Relaxed surfaces of YBi5MoTi3O18 (P1)

Miller indices refer to the conventional cell with roughly a = 5.4 Å, b = 5.4 Å, c = 12.8 Å, alpha = 102.1°, beta = 90.0°, gamma = 90.0°. A slab's termination, or an adsorbate's site, needn't be the most stable one. Unless it was free, the lattice is the bulk crystal's, which may come from another functional.

A (1-13) slab (20 Bi, 4 Mo, 72 O, 12 Ti and 4 Y atoms), relaxed in r2SCAN with the first 46 atoms held:
112
Lattice="7.5688 0 0 1.7085 15.6732 0 0 0 27.5271" pbc="T T F"
O 7.146 2.307 11.694
O 1.722 9.216 11.719
Ti 1.671 1.919 12.016
Mo 5.361 1.891 12.065
Y 7.376 4.715 12.107
Bi 3.606 4.787 12.062
Bi 3.575 10.765 12.142
Bi 5.476 13.993 12.142
Bi 7.574 10.838 12.271
Bi 1.795 14.132 12.289
Ti 1.529 7.612 12.511
O 3.508 2.148 12.552
Ti 5.319 7.625 12.556
O 3.365 7.099 12.795
O 1.265 0.456 12.979
O 7.169 7.9 12.994
O 3.58 13.133 13.031
O 7.298 13.054 12.991
O 5.652 0.728 13.383
O 5.656 3.593 13.361
O 1.176 3.117 13.763
O 1.04 5.783 13.765
O 4.872 8.794 14.175
O 5.452 6.155 14.288
O 1.224 11.192 14.356
O 1.757 8.371 14.545
O 1.564 14.258 14.493
O 5.465 14.265 14.564
O 3.309 4.633 14.751
O 5.454 11.541 14.776
Mo 1.524 4.217 15.121
Ti 5.403 4.245 15.072
Bi 7.338 7.113 15.118
Bi 7.499 0.645 15.199
Y 3.539 7.041 15.163
Bi 7.307 13.091 15.198
Bi 3.818 0.784 15.345
Bi 3.737 13.163 15.327
O 7.239 4.473 15.609
Ti 5.261 9.938 15.568
Ti 1.482 9.951 15.612
O 7.096 9.425 15.851
O 4.997 2.782 16.035
O 3.461 15.38 16.047
O 3.332 10.225 16.05
O 7.312 15.458 16.088
O 3.258 13.84 7.343
O 2.147 0.921 7.73
O 4.847 0.641 8.054
O 5.04 3.982 8.13
O 1.516 9.568 8.29
O 1.234 6.689 8.382
O 5.69 9.525 8.427
O 1.898 3.751 8.475
Mo 3.337 15.084 8.51
O 5.647 6.836 8.727
Y 3.708 2.401 8.814
Bi 7.84 2.613 9.082
Bi 1.679 11.491 9.079
O 9.185 15.386 9.106
Bi 4.113 8.361 9.193
Bi 7.582 8.383 9.227
Bi 5.555 11.692 9.166
Ti 7.325 15.282 9.216
Ti 5.37 5.163 9.393
O 6.968 13.575 9.428
Ti 1.628 5.425 9.502
O 7.249 4.609 9.766
O 4.263 14.376 9.846
O 3.477 5.602 9.915
O 3.545 10.703 9.9
O 7.387 10.826 9.996
O 1.829 1.465 10.243
O 4.842 3.344 10.687
O 5.113 0.602 10.76
O 1.106 6.487 11.095
O 4.978 8.802 11.194
O 1.713 3.871 11.277
O 5.368 11.966 11.343
O 1.746 11.939 11.448
O 5.607 6.033 11.503
O 1.802 5.925 16.283
O 1.769 3.063 16.453
O 4.715 8.188 16.726
O 4.954 5.536 16.8
O 8.594 11.316 17.054
O 5.158 13.515 17.089
O 1.63 8.516 17.368
O 3.586 0.933 17.481
O 7.511 0.9 17.549
O 5.524 10.648 17.561
O 7.209 6.915 17.885
Ti 1.528 6.44 18.018
Bi 3.522 9.277 18.224
Y 7.265 9.335 18.224
Bi 3.901 2.913 18.283
Bi 7.417 15.429 18.344
Bi 3.407 15.502 18.292
Bi 7.742 3.074 18.417
Mo 5.256 6.552 18.351
Ti 5.229 12.268 18.383
O 1.539 14.042 18.36
O 3.333 6.882 18.613
Ti 1.403 12.035 18.683
O 3.361 12.039 18.848
O 1.374 4.92 18.867
O 5.596 1.983 19.103
O 6.815 12.613 19.126
O 1.803 1.993 19.18
O 5.525 8.189 19.228
O 5.525 5.279 19.459
O 8.592 10.518 19.537

A (1-13) slab (20 Bi, 4 Mo, 72 O, 12 Ti and 4 Y atoms), relaxed in r2SCAN with the first 47 atoms held:
112
Lattice="7.5688 0 0 1.7085 15.6732 0 0 0 27.1454" pbc="T T F"
O 5.557 1.504 11.232
O 1.329 6.542 11.3
O 1.669 9.607 11.436
O 1.862 3.72 11.488
O 5.57 9.614 11.508
O 5.559 6.89 11.719
O 5.123 15.655 11.694
Ti 7.216 15.267 12.016
Y 3.644 2.39 12.107
Bi 7.443 2.462 12.062
Bi 7.412 8.44 12.142
Bi 1.744 11.667 12.142
Mo 3.338 15.239 12.065
Bi 3.843 8.512 12.271
Bi 5.632 11.806 12.289
Ti 5.366 5.287 12.511
Ti 1.588 5.3 12.556
O 9.053 15.496 12.552
O 7.202 4.774 12.795
O 3.437 5.574 12.994
O 3.567 10.729 12.991
O 7.418 10.807 13.031
O 6.811 13.804 12.979
O 1.924 1.268 13.361
O 3.629 14.076 13.383
O 5.013 0.792 13.763
O 4.877 3.458 13.765
O 1.14 6.469 14.175
O 1.72 3.83 14.288
O 5.061 8.867 14.356
O 5.594 6.046 14.545
O 5.401 11.932 14.493
O 1.733 11.939 14.564
O 7.146 2.307 14.751
O 1.722 9.216 14.776
Ti 1.671 1.919 15.072
Mo 5.361 1.891 15.121
Bi 3.606 4.787 15.118
Y 7.376 4.715 15.163
Bi 3.575 10.765 15.198
Bi 5.476 13.993 15.199
Bi 7.574 10.838 15.327
Bi 1.795 14.132 15.345
O 3.508 2.148 15.609
Ti 1.529 7.612 15.568
Ti 5.319 7.625 15.612
O 3.365 7.099 15.851
O 7.188 11.338 7.933
O 7.315 14.279 7.856
O 3.441 14.302 7.985
O 1.229 1.592 8.162
O 5.098 4.237 8.403
O 1.93 7.197 8.447
O 5.398 7.162 8.353
O 5.768 1.306 8.469
O 1.88 4.472 8.725
Y 1.71 15.531 8.745
Bi 5.85 15.547 8.85
Mo 7.375 12.681 8.983
Bi 5.512 9.155 9.09
O 3.578 11.121 9.086
O 1.591 12.932 9.112
Ti 3.638 12.93 9.12
Bi 3.948 5.881 9.213
Bi 7.98 5.98 9.219
Bi 1.873 9.294 9.178
Ti 1.653 2.742 9.394
O 5.485 13.193 9.423
Ti 5.429 2.85 9.465
O 3.504 2.311 9.795
O 7.285 3.211 9.991
O 7.407 8.385 9.975
O 3.668 8.454 10.069
O 7.486 14.741 10.321
O 7.358 11.836 10.653
O 1.12 1.031 10.76
O 3.188 13.968 10.799
O 4.954 4.163 11.168
O 7.132 7.867 16.1
O 7.346 13.086 16.107
O 1.192 0.512 16.165
O 3.565 13.176 16.159
O 5.67 3.611 16.362
O 5.591 0.758 16.521
O 1.064 5.904 16.806
O 1.169 3.23 16.884
O 4.909 8.667 17.37
O 1.537 11.208 17.487
O 5.39 6.105 17.645
O 1.731 8.387 17.608
O 5.494 14.24 17.631
O 1.627 14.26 17.598
O 5.301 11.474 17.839
O 3.414 4.522 17.937
Ti 5.402 4.117 18.07
Y 3.349 6.863 18.079
Bi 0.187 0.72 18.226
Bi 7.373 6.912 18.249
Bi 3.637 13.334 18.331
Bi 7.322 13.294 18.301
Bi 4.084 0.839 18.368
Mo 1.544 4.168 18.421
Ti 1.554 9.889 18.613
Ti 5.239 9.925 18.612
O 7.19 4.56 18.671
O 5.207 2.617 18.995
O 7.194 9.718 19.093
O 3.549 15.398 19.075
O 7.382 15.378 19.158
O 1.766 5.863 19.315
O 3.387 9.831 19.325
O 1.758 2.883 19.532

A (-112) slab (20 Bi, 4 Mo, 72 O, 12 Ti and 4 Y atoms), relaxed in r2SCAN with the first 42 atoms held:
112
Lattice="7.5688 0 0 -1.8127 15.8079 0 0 0 27.4351" pbc="T T F"
O 3.949 14.407 11.504
O -0.262 2.403 11.719
O 0.108 11.293 11.77
Ti 5.471 2.808 12.142
Bi 3.786 6.331 12.066
Ti 1.693 2.768 12.166
Bi 0.216 6.225 12.168
Bi 1.954 9.516 12.155
Y 7.481 0.098 12.268
Bi 3.711 0.16 12.326
Bi 5.842 9.41 12.327
O 3.543 2.415 12.544
Mo -0.183 12.865 12.558
Ti 3.695 12.919 12.572
O 5.532 12.459 12.931
O 1.601 13.329 12.865
O 1.434 4.301 13.045
O 1.943 7.245 13.038
O 5.612 7.312 13.013
O 5.699 1.037 13.396
O 5.664 3.984 13.489
O 1.245 1.502 13.71
O -0.667 14.577 13.725
O 3.2 11.537 14.177
O 3.744 14.166 14.218
O -0.547 9.254 14.435
O -0.06 6.097 14.495
O 0.112 12.048 14.535
O 3.791 6.077 14.581
O 3.47 0.043 14.749
O 3.839 8.933 14.801
Bi -0.051 3.972 15.096
Ti 1.634 0.448 15.172
Ti 5.425 0.409 15.196
Bi 3.948 3.866 15.199
Bi 5.686 7.157 15.185
Y 1.831 13.547 15.298
Bi 2.005 7.051 15.357
Bi 5.63 13.608 15.357
O 7.274 0.056 15.574
Mo 3.548 10.505 15.588
Ti -0.142 10.559 15.603
O 5.033 0.506 8.13
O 1.782 6.995 8.158
O 5.628 3.221 8.352
O 0.011 10.924 8.424
O 2.027 1.013 8.499
O 4.02 10.911 8.468
O -0.528 13.889 8.501
O 3.517 4.676 8.664
O 3.972 13.678 8.773
Ti 1.808 5.52 9.036
O -0.022 4.811 9.109
Bi 0.069 8.863 9.095
Y 3.72 2.365 9.158
Ti 5.389 4.911 9.181
Bi 3.996 8.642 9.162
Bi 6.006 12.11 9.22
Bi 0.021 2.537 9.318
Bi 2.372 11.887 9.282
Mo 3.604 15.283 9.455
Ti -0.098 15.352 9.482
O 5.284 6.711 9.557
O 7.23 0.013 9.849
O 1.919 9.703 9.938
O 1.803 14.869 9.92
O 5.764 9.575 10.038
O 1.949 3.268 10.372
O 4.964 1.238 10.702
O 1.945 6.239 10.696
O 5.133 4.085 10.814
O 1.816 0.659 11.226
O -0.579 13.877 11.165
O 3.222 11.653 11.317
O 3.752 8.441 11.369
O 0.096 8.471 11.472
O 1.686 10.018 15.857
O 5.355 10.944 15.93
O 5.696 4.873 16.096
O 1.77 4.958 16.072
O 5.16 1.903 16.158
O 0.068 14.519 16.338
O 1.716 1.658 16.5
O 2.927 12.135 16.706
O 3.215 14.851 16.668
O 3.489 6.918 17.226
O -0.499 8.657 17.181
O -0.088 11.645 17.312
O 3.733 3.777 17.488
O 3.767 9.848 17.577
O -0.012 3.867 17.671
O 5.6 13.547 17.994
Ti -0.151 14.12 18.119
Bi 0.359 1.572 18.271
Bi 4.048 1.562 18.269
Bi 1.907 4.672 18.297
Y 5.497 11.185 18.328
Bi 5.653 4.676 18.36
Ti 3.54 8.211 18.43
Ti 3.615 14.057 18.362
Bi 1.934 11.393 18.506
O 1.554 13.527 18.635
Mo -0.191 8.363 18.896
O -0.204 15.663 18.902
O 1.664 8.471 19.036
O 1.954 2.666 19.137
O 5.56 2.705 19.153
O 5.069 8.143 19.241
O 3.667 15.508 19.248
O -0.307 6.649 19.303
O 3.811 12.27 19.265
O -0.659 9.922 19.686

A (1-11) slab (15 Bi, 3 Mo, 54 O, 9 Ti and 3 Y atoms), relaxed in r2SCAN with the first 28 atoms held:
84
Lattice="7.5688 0 0 1.8138 12.6037 0 0 0 26.2537" pbc="T T F"
O 3.738 11.663 11.451
Bi 5.581 8.193 11.628
O 6.826 11.052 11.571
Bi 1.9 8.244 11.824
O 7.404 6.961 11.915
O 3.686 7.01 11.989
O 1.329 4.671 12.206
O 7.202 2.4 12.656
Ti 1.588 2.976 12.702
Ti 5.366 2.986 12.657
O 5.559 4.772 12.742
O 4.877 0.778 12.866
O 3.437 3.004 13.219
O 8.96 11.898 13.17
Ti 3.485 11.403 13.264
Mo 7.175 11.354 13.292
O 3.079 9.656 13.396
O 1.72 0.85 13.504
O 1.669 7.285 13.812
O 5.321 11.343 13.843
Bi 7.412 5.923 13.863
O 5.57 7.257 13.878
O 7.466 9.698 13.881
Bi 3.843 5.924 14.011
Y 7.376 1.2 14.699
Bi 3.606 1.285 14.695
O 1.14 3.213 14.685
O 5.594 2.663 14.803
O 3.324 10.502 7.422
O 7.357 10.172 7.535
O 3.603 6.504 7.941
O 7.669 6.694 8.038
Bi 2.046 7.855 8.132
Bi 6.028 8.031 8.122
O 5.321 4.115 8.598
O 3.529 1.921 8.783
O 1.789 4.161 8.993
Ti 5.402 2.428 9.09
Ti 7.312 10.783 9.115
Mo 3.519 10.863 9.066
O 1.471 0.229 9.171
O 7.331 2.241 9.197
Ti 1.765 2.382 9.171
O 5.317 11.178 9.264
O 5.516 0.24 9.477
Bi 3.822 5.351 9.709
O 3.518 9.13 9.738
O 1.605 10.928 9.694
O 6.946 9.01 9.787
O 5.547 6.809 9.9
Bi 7.689 5.453 9.992
O 1.812 6.836 10.009
Bi 7.396 0.41 10.657
Y 3.634 0.428 10.758
O 5.001 2.597 10.871
O 1.987 2.142 10.989
O 7.436 12.337 15.177
Bi 1.734 8.82 15.379
O 3.031 11.946 15.638
Bi 5.639 8.935 15.749
O 7.466 7.528 15.784
O 3.546 7.57 15.755
O 4.998 5.298 16.147
O 3.383 2.979 16.45
Ti 5.33 3.609 16.431
Ti 1.55 3.761 16.419
O 1.795 5.491 16.473
O 7.11 10.149 16.764
O 7.212 3.657 16.9
O 7.182 0.904 17.002
Ti 7.558 11.855 16.971
Mo 3.075 11.661 17.432
O 4.105 10.281 17.528
Bi 3.635 6.707 17.641
O 5.579 7.785 17.639
Bi 7.611 6.755 17.709
O 4.484 0.177 17.788
O 1.769 7.945 17.815
O 9.083 11.12 18.073
O 5.21 3.109 18.326
O 1.627 3.155 18.319
Y 3.414 1.913 18.403
O 1.825 0.341 18.573
Bi 7.258 2.217 18.607

A (1-10) slab (15 Bi, 3 Mo, 54 O, 9 Ti and 3 Y atoms), relaxed in r2SCAN with the first 32 atoms held:
84
Lattice="7.5688 0 0 -1.918 12.6373 0 0 0 27.7301" pbc="T T F"
O 1.862 0.853 12
O 4.977 1.412 12.053
Bi 3.681 4.244 12.084
Bi 0.111 4.2 12.225
O 5.506 5.559 12.445
O 1.838 5.512 12.499
O -0.653 7.945 12.761
O 3.734 7.839 13.236
Mo 3.443 9.596 13.173
Ti -0.247 9.65 13.16
O 5.228 10.151 13.22
O 2.959 11.658 13.376
O 7.202 0.63 13.664
O 1.59 9.419 13.695
Ti 5.366 1.189 13.841
Ti 1.588 1.165 13.881
O 1.329 2.931 13.917
O -0.198 11.534 14.007
O -0.165 5.203 14.329
O 3.437 1.037 14.382
O 3.686 5.227 14.414
Bi 5.581 6.464 14.426
O 5.559 2.867 14.459
Bi 1.9 6.454 14.628
O -0.742 9.208 15.231
O 3.738 9.827 15.3
Y 5.458 11.508 15.251
Bi 1.688 11.591 15.273
O 5.594 0.236 15.791
O 1.14 0.795 15.843
Bi -0.156 3.627 15.875
Bi 3.843 3.583 16.016
O -0.453 10.275 7.451
Mo -0.215 10.216 9.109
O 3.254 8.354 9.151
O 1.642 10.583 9.266
O -0.143 8.468 9.52
Ti 3.486 10.005 9.505
O 5.372 10.199 9.683
O -0.415 12.13 9.749
O 3.486 1.337 9.836
O 3.557 12.135 10.109
O 7.312 1.5 10.244
Ti 1.713 1.665 10.325
Ti 5.347 1.785 10.284
O 5.27 3.489 10.417
O 0.04 5.837 10.59
O 3.596 5.795 10.569
Bi 1.951 7.045 10.732
O 1.778 3.358 10.816
Bi 5.938 7.093 10.857
Y 1.637 12.001 11.23
Bi 5.448 12.021 11.164
O 3.11 9.785 11.407
O 0.093 10.33 11.562
O 1.682 4.918 16.281
O 5.573 4.892 16.407
O 2.995 7.187 16.768
Ti 3.297 8.994 16.888
O 0.062 7.157 17.037
Mo -0.565 8.856 17.03
O 1.452 9.55 16.956
O -1.176 10.974 17.186
O 3.339 0.005 17.332
O 5.287 8.427 17.264
Ti 1.508 0.614 17.645
Ti 5.291 0.637 17.723
O 4.964 2.405 17.836
O 7.166 0.483 18.132
O 1.722 2.332 18.237
O 3.604 4.647 18.207
Bi 1.776 5.953 18.17
O -0.093 4.533 18.286
O 3.541 9.974 18.404
Bi 5.592 5.674 18.474
Y 1.496 10.924 18.803
O -0.289 9.365 18.888
Bi 5.572 11.086 19.176
O 3.02 12.49 19.309
O -0.175 12.269 19.383
Bi 0.244 3.033 19.742
Bi 3.741 3.047 19.716
O 5.487 4.263 20.092
O 1.875 4.152 20.342
